Relaxed structures: C2/c Nb2O5(001) on Pmc21 ScAlN2(010) [wurtzite (10-10)]

2 cells of Nb2O5(001) on 4 of ScAlN2(010), with [010] along [001]; the film is strained by +4.0% and +1.4% in the plane and −2.4% along its normal. The learned potential PET-MAD placed the film on the substrate, for up to three pairs of terminations. DFT then relaxed up to 6 Å on each side of the interface, with the rest of the substrate held and the rest of the film rigid, and the same atoms of each slab alone.

The interface (32 Al, 64 N, 28 Nb, 70 O and 32 Sc atoms), relaxed in r2SCAN+rVV10:
226
Lattice="0 4.9339 0 -13.2869 0 0 0 0 56" pbc="T T F"
N -9.972 2.862 7.341
N -6.65 2.862 7.341
N -3.328 2.862 7.341
N -0.006 2.862 7.341
Sc -9.971 4.903 7.316
Sc -6.649 4.903 7.316
Sc -3.328 4.903 7.316
Sc -0.006 4.903 7.316
Al -11.633 2.433 8.178
Al -8.311 2.433 8.178
Al -4.989 2.433 8.178
Al -1.668 2.433 8.178
N -11.633 0.511 8.323
N -8.311 0.511 8.323
N -4.989 0.511 8.323
N -1.667 0.511 8.323
N -11.631 2.97 9.992
N -8.31 2.97 9.992
N -4.988 2.97 9.992
N -1.666 2.97 9.992
Al -11.631 4.844 10.112
Al -8.309 4.844 10.112
Al -4.988 4.844 10.112
Al -1.666 4.844 10.112
N -9.97 0.309 11.017
N -6.648 0.309 11.017
N -3.326 0.309 11.017
N -0.005 0.309 11.017
Sc -9.969 2.473 11.064
Sc -6.647 2.473 11.064
Sc -3.325 2.473 11.064
Sc -0.004 2.473 11.064
Sc -9.965 0.003 13.133
Sc -6.644 0.003 13.133
Sc -3.322 0.003 13.133
Sc 0 0.003 13.133
N -9.965 2.775 13.181
N -6.644 2.775 13.181
N -3.322 2.775 13.181
N 0 2.775 13.181
Al -11.626 2.375 14.109
Al -8.304 2.375 14.109
Al -4.983 2.375 14.109
Al -1.661 2.375 14.109
N -11.626 0.497 14.227
N -8.304 0.497 14.227
N -4.983 0.497 14.227
N -1.661 0.497 14.227
N -11.626 2.964 15.88
N -8.304 2.964 15.88
N -4.983 2.964 15.88
N -1.661 2.964 15.88
Al -11.626 4.842 15.999
Al -8.304 4.842 15.999
Al -4.983 4.842 15.999
Al -1.661 4.842 15.999
N -9.965 0.308 16.926
N -6.644 0.308 16.926
N -3.322 0.308 16.926
N 0 0.308 16.926
Sc -9.965 2.47 16.974
Sc -6.644 2.47 16.974
Sc -3.322 2.47 16.974
Sc 0 2.47 16.974
Sc -9.965 0.003 19.049
Sc -6.644 0.003 19.049
Sc -3.322 0.003 19.049
Sc 0 0.003 19.049
N -9.965 2.775 19.097
N -6.644 2.775 19.097
N -3.322 2.775 19.097
N 0 2.775 19.097
Al -11.626 2.375 20.024
Al -8.304 2.375 20.024
Al -4.983 2.375 20.024
Al -1.661 2.375 20.024
N -11.626 0.497 20.143
N -8.304 0.497 20.143
N -4.983 0.497 20.143
N -1.661 0.497 20.143
N -11.626 2.964 21.795
N -8.304 2.964 21.795
N -4.983 2.964 21.795
N -1.661 2.964 21.795
Al -11.626 4.842 21.914
Al -8.304 4.842 21.914
Al -4.983 4.842 21.914
Al -1.661 4.842 21.914
N -9.965 0.308 22.841
N -6.644 0.308 22.841
N -3.322 0.308 22.841
N 0 0.308 22.841
Sc -9.965 2.47 22.889
Sc -6.644 2.47 22.889
Sc -3.322 2.47 22.889
Sc 0 2.47 22.889
Sc -6.579 0.013 24.923
Sc -3.305 4.891 24.911
Sc -10.002 0.041 25.023
N -3.291 2.741 24.971
N -13.262 2.781 24.997
N -9.989 2.812 25.037
N -6.613 2.785 25
Sc -13.242 4.932 24.953
Al -4.933 2.347 25.946
Al -1.643 2.306 25.886
Al -8.295 2.41 25.929
N -1.639 0.414 25.981
N -8.276 0.527 26.005
N -4.913 0.456 26.042
Al -11.647 2.454 26.036
N -11.662 0.581 26.19
N -1.652 2.778 27.645
Al -7.803 4.755 27.618
N -4.891 2.923 27.687
N -8.297 3.02 27.684
Al -1.787 4.647 27.672
N -11.72 3.14 27.798
Al -4.866 4.787 27.864
Al -11.947 0 27.952
N -6.449 0.378 28.621
N -0.416 0.067 28.883
N -3.151 0.207 28.922
Sc -3.32 2.423 28.916
Sc -9.977 2.689 28.915
Sc -6.563 2.355 28.978
Sc -0.059 2.379 28.984
N -11.182 1 29.34
O -8.371 2.015 30.144
O -1.698 2.979 30.27
O -4.899 2.674 30.358
Nb -1.577 4.826 30.515
O -9.969 4.059 30.573
O -13.257 1.046 31.158
Nb -11.365 0.638 31.255
O -6.986 4.082 31.396
Nb -8.605 3.139 31.596
Nb -5.149 3.651 31.905
O -3.707 4.853 31.903
O -10.405 1.982 32.121
O -1.137 4.098 32.427
O -7.787 1.666 32.657
O -11.44 4.322 32.711
O -4.833 2.305 33.067
O -8.861 4.052 33.433
O -2.196 1.678 33.45
O -5.846 4.864 33.767
Nb -3.778 0.82 33.949
Nb -1.08 3.2 34.001
Nb -7.635 0.555 34.079
O -12.627 2.405 34.074
Nb -10.812 3.066 34.055
O -2.982 4.088 34.644
O -9.677 1.58 34.69
O -0.424 4.709 35.127
O -7.047 2.165 35.179
O -10.689 4.118 35.526
O -3.994 1.63 35.557
O -1.426 2.296 35.991
O -8.07 4.763 35.991
Nb -9.998 0.774 36.609
Nb -3.354 3.241 36.609
Nb -0.392 0.769 36.658
O -11.824 1.364 36.651
Nb -7.035 3.236 36.658
O -5.181 3.831 36.651
O -8.887 2.307 37.261
O -2.243 4.774 37.261
O -6.338 1.638 37.757
O -12.981 4.105 37.757
O -3.228 2.257 38.12
O -9.871 4.724 38.12
O -0.682 1.59 38.62
O -7.325 4.057 38.62
O -4.383 0.076 39.235
Nb -2.532 0.663 39.224
O -11.027 2.543 39.235
Nb -9.175 3.13 39.224
Nb -6.218 0.659 39.272
Nb -12.861 3.126 39.272
O -8.134 1.6 39.89
O -1.49 4.067 39.89
O -5.56 2.24 40.365
O -12.204 4.707 40.365
O -2.503 1.657 40.745
O -9.147 4.124 40.745
O -13.215 2.296 41.219
O -6.571 4.763 41.219
Nb -8.499 0.774 41.836
Nb -1.856 3.241 41.836
Nb -12.181 0.769 41.885
O -10.326 1.364 41.878
Nb -5.537 3.236 41.885
O -3.682 3.831 41.878
O -7.388 2.307 42.489
O -0.745 4.774 42.489
O -4.84 1.638 42.985
O -11.483 4.105 42.985
O -1.733 2.242 43.341
O -8.377 4.709 43.341
O -12.474 1.587 43.855
O -5.83 4.053 43.855
O -2.923 0.065 44.537
Nb -1.09 0.639 44.488
Nb -4.809 0.651 44.478
O -9.566 2.532 44.537
Nb -11.452 3.118 44.478
Nb -7.734 3.106 44.488
O -6.65 1.618 45.117
O -0.006 4.085 45.117
O -4.008 2.26 45.506
O -10.652 4.726 45.506
O -0.99 1.635 46.031
O -7.634 4.102 46.031
O -11.718 2.293 46.465
O -5.075 4.76 46.465
Nb -10.887 0.703 47.012
Nb -4.244 3.17 47.012
Nb -7.063 0.662 47.285
Nb -0.42 3.129 47.285
O -9.014 1.038 47.52
O -2.37 3.505 47.52
O -5.611 2.126 47.74
O -12.255 4.593 47.74
O -0.143 2.221 48.693
O -6.786 4.688 48.693

The strained slab of C2/c Nb2O5(001) alone (28 Nb and 70 O atoms), relaxed in r2SCAN+rVV10:
98
Lattice="0 4.9339 0 -13.2869 0 0 0 0 32" pbc="T T F"
O -8.714 2.235 6.58
O -2.07 4.702 6.58
O -3.213 2.151 7.544
O -9.857 4.618 7.544
O -13.113 1.047 7.764
O -6.469 3.514 7.764
Nb -1.781 0.68 7.978
Nb -8.424 3.147 7.978
Nb -11.238 0.722 8.257
Nb -4.594 3.189 8.257
O -10.401 2.322 8.802
O -3.757 4.789 8.802
O -7.849 1.632 9.227
O -1.205 4.099 9.227
O -4.823 2.282 9.767
O -11.466 4.749 9.767
O -2.189 1.619 10.16
O -8.833 4.086 10.16
O -5.892 0.055 10.717
O -12.536 2.522 10.717
Nb -7.729 0.638 10.763
Nb -4.017 0.659 10.781
Nb -10.66 3.126 10.781
Nb -1.085 3.105 10.763
O -9.655 1.591 11.408
O -3.012 4.058 11.408
O -7.104 2.231 11.902
O -0.46 4.698 11.902
O -3.988 1.638 12.299
O -10.632 4.105 12.299
O -1.424 2.303 12.743
O -8.068 4.77 12.743
Nb -9.995 0.782 13.361
Nb -0.39 0.776 13.409
O -11.822 1.371 13.402
Nb -7.034 3.243 13.409
Nb -3.352 3.249 13.361
O -5.179 3.838 13.402
O -8.885 2.314 14.013
O -2.241 4.781 14.013
O -6.336 1.645 14.509
O -12.979 4.112 14.509
O -3.226 2.265 14.871
O -9.869 4.732 14.871
O -0.68 1.598 15.372
O -7.323 4.065 15.372
O -4.381 0.083 15.987
Nb -6.216 0.667 16.023
Nb -2.53 0.67 15.975
O -11.025 2.55 15.987
Nb -12.859 3.134 16.023
Nb -9.173 3.137 15.975
O -8.132 1.607 16.641
O -1.488 4.074 16.641
O -5.558 2.248 17.116
O -12.202 4.715 17.116
O -2.501 1.665 17.497
O -9.145 4.132 17.497
O -13.213 2.303 17.97
O -6.569 4.77 17.97
Nb -12.178 0.776 18.637
Nb -8.497 0.782 18.588
O -10.324 1.371 18.63
Nb -5.535 3.243 18.637
Nb -1.854 3.249 18.588
O -3.68 3.838 18.63
O -7.386 2.314 19.24
O -0.743 4.781 19.24
O -4.838 1.645 19.736
O -11.481 4.112 19.736
O -1.731 2.25 20.093
O -8.375 4.717 20.093
O -12.472 1.594 20.606
O -5.828 4.061 20.606
Nb -1.088 0.647 21.239
Nb -4.806 0.659 21.23
Nb -11.45 3.126 21.23
Nb -7.731 3.113 21.239
O -2.921 0.073 21.289
O -9.564 2.54 21.289
O -6.648 1.625 21.868
O -0.004 4.092 21.868
O -4.006 2.267 22.257
O -10.65 4.734 22.257
O -0.988 1.643 22.782
O -7.632 4.11 22.782
O -11.716 2.3 23.216
O -5.073 4.768 23.216
Nb -10.885 0.711 23.763
Nb -4.242 3.178 23.763
Nb -7.061 0.669 24.037
Nb -0.418 3.136 24.037
O -9.011 1.046 24.271
O -2.368 3.513 24.271
O -5.609 2.134 24.491
O -12.253 4.601 24.491
O -0.141 2.228 25.444
O -6.784 4.695 25.444
